Relaxed point defects in BaWO4 (I41/a)

Each is one defect in a periodic cell, named by the atoms that it adds and removes. Nearby atoms may have rearranged, and its site needn't be the most stable one. Unless it was free, the lattice is the bulk crystal's, which may come from another functional.

One O vacancy (Ba10O39W10), relaxed in r2SCAN:
59
Lattice="8.4669 2.8223 -6.3411 -2.8223 8.4669 -6.3411 -2.8223 8.4669 6.3411" pbc="T T T"
O 5.095 11.208 -10.264
O 6.351 8.315 -10.063
O 3.494 8.356 -8.893
O 2.126 11.423 -8.916
O 3.464 14.056 -8.839
Ba -0.027 9.899 -7.921
Ba 5.631 9.868 -7.918
W 2.792 12.716 -7.88
O 4.09 6.35 -6.904
O 1.475 7.766 -6.902
O 4.114 12.001 -6.919
O 1.477 13.382 -6.877
O 7.215 4.934 -5.856
O 4.093 9.146 -5.758
O 4.107 14.81 -5.75
O 1.484 10.553 -5.746
O 1.516 16.228 -5.729
Ba 5.649 7.025 -4.757
W 2.799 9.856 -4.757
W 2.808 4.242 -4.744
Ba -0.045 7.055 -4.707
W -2.902 9.912 -4.702
Ba -0.025 12.693 -4.729
W 2.811 15.506 -4.739
O 3.517 11.157 -3.773
O 2.102 14.2 -3.754
O 3.515 5.536 -3.743
O 2.106 8.559 -3.747
O -2.025 11.122 -3.74
O 0.693 5.542 -2.589
O 4.968 8.549 -2.592
O 0.72 11.155 -2.564
O -0.731 14.229 -2.553
O -0.69 8.544 -2.529
W -0.003 4.238 -1.589
Ba 2.817 7.059 -1.567
W -0.005 9.874 -1.559
W 5.611 9.876 -1.588
Ba -2.835 12.696 -1.573
Ba 2.809 12.695 -1.593
W -0.036 15.529 -1.55
O 1.323 3.553 -0.614
O -1.294 4.947 -0.58
O 4.258 10.533 -0.64
O -1.31 10.591 -0.573
O 1.284 9.175 -0.546
O -4.376 14.879 -0.546
O 1.296 6.368 0.61
O -1.321 7.754 0.611
O 1.288 12.014 0.597
O -1.328 13.413 0.613
W -0.014 7.057 1.604
Ba -2.831 9.877 1.592
Ba 2.811 9.872 1.596
O -0.708 5.744 2.593
O 0.672 8.361 2.611
O -0.703 11.397 2.593
O -2.151 8.379 3.786
O -3.529 11.405 3.755
